Relaxed structures: LaInO3/KTa0.75Nb0.25O3 on PrScO3(001)

Each layer is strained to the substrate's lattice, and an alloy is one ordered cell. In a superlattice, the layers' middles were held while the interfaces relaxed.

A superlattice of the two layers (In13K11La13Nb3O72Ta8), relaxed in r2SCAN:
120
Lattice="5.708 0 0 0 5.708 0 0 0 49.3917" pbc="T T T"
O 4.127 1.163 -0.004
O 4.577 4.108 0.007
O 0.133 0.022 1.919
K 0.03 2.834 2.017
K 2.88 5.685 2.018
O 2.723 2.863 2.068
O 4.27 1.423 3.939
Nb 2.973 2.848 3.947
O 4.272 4.284 3.939
O 1.398 1.403 4.019
O 1.39 4.299 4.015
Ta 0.12 5.703 4.004
O 5.679 0.001 5.964
K 0.029 2.853 5.973
O 2.857 2.856 5.978
K 2.885 5.706 5.971
Ta 0 0 7.952
O 1.427 1.427 7.952
O 4.281 1.427 7.952
Ta 2.854 2.854 7.952
O 1.427 4.281 7.952
O 4.281 4.281 7.952
O 0 0 9.939
K 2.854 0 9.943
K 0 2.854 9.943
O 2.854 2.854 9.939
Ta 0 0 11.928
O 1.425 1.425 11.928
O 4.283 1.425 11.928
Nb 2.854 2.854 11.928
O 1.425 4.283 11.928
O 4.283 4.283 11.928
O 0 0 13.917
K 2.854 0 13.912
K 0 2.854 13.912
O 2.854 2.854 13.916
O 1.423 1.451 15.881
O 4.271 1.455 15.925
Ta 2.847 2.784 15.9
O 1.417 4.304 15.882
O 4.279 4.307 15.925
Ta 0.005 5.637 15.901
O 0.066 0.004 17.891
K 2.838 0.025 17.855
K 0.003 2.866 17.868
O 2.764 2.857 17.886
O 4.243 1.388 19.761
O 4.289 4.274 19.755
Ta 5.666 0.132 19.89
Nb 2.881 3.019 19.884
O 1.491 4.355 20.046
O 1.417 1.397 20.051
O 3.115 2.761 21.76
O 5.336 5.668 21.796
K 0.034 2.981 21.949
La 2.815 0.271 22.028
O 1.344 1.552 23.561
O 1.897 4.632 23.629
In 2.88 2.849 24.029
In 0.091 5.648 24.006
O 4.069 1.117 24.339
O 4.601 3.996 24.525
La 2.966 5.46 26.049
O 0.637 0.194 26.133
La 5.674 2.583 26.106
O 2.275 3.06 26.129
O 4.022 1.147 27.662
O 4.605 3.981 27.705
In 2.884 2.855 28.228
In 0.016 5.703 28.224
O 1.164 1.706 28.744
O 1.729 4.555 28.76
La 2.778 0.259 30.338
O 3.488 2.635 30.342
La 0.096 3.115 30.326
O 5.094 5.497 30.337
O 1.137 1.713 31.936
O 1.717 4.567 31.936
In 0 0 32.454
In 2.854 2.854 32.454
O 3.991 1.141 32.971
O 4.571 3.995 32.971
O 0.618 0.213 34.571
La 5.627 2.594 34.571
O 2.236 3.067 34.571
La 2.935 5.448 34.571
O 3.991 1.141 36.171
O 4.571 3.995 36.171
In 0 0 36.688
In 2.854 2.854 36.688
O 1.137 1.713 37.206
O 1.717 4.567 37.206
La 2.773 0.26 38.805
O 3.472 2.641 38.805
La 0.081 3.114 38.805
O 5.09 5.495 38.805
O 1.135 1.715 40.406
O 1.716 4.57 40.407
In 5.704 0.002 40.918
In 2.854 2.856 40.917
O 3.992 1.148 41.454
O 4.564 4.002 41.457
O 0.612 0.214 43.031
La 5.621 2.592 43.049
O 2.233 3.067 43.031
La 2.929 5.448 43.044
O 3.966 1.11 44.677
O 4.587 3.968 44.688
In 2.822 2.848 45.134
In 0.014 5.7 45.14
O 1.1 1.731 45.645
O 1.734 4.591 45.648
O 3.363 2.689 47.223
La 2.803 0.232 47.27
La 0.009 3.062 47.276
O 5.209 5.573 47.284
O 1.192 1.516 48.891
O 1.521 4.515 48.883
Ta 5.631 0.01 49.383
In 2.848 2.889 49.355
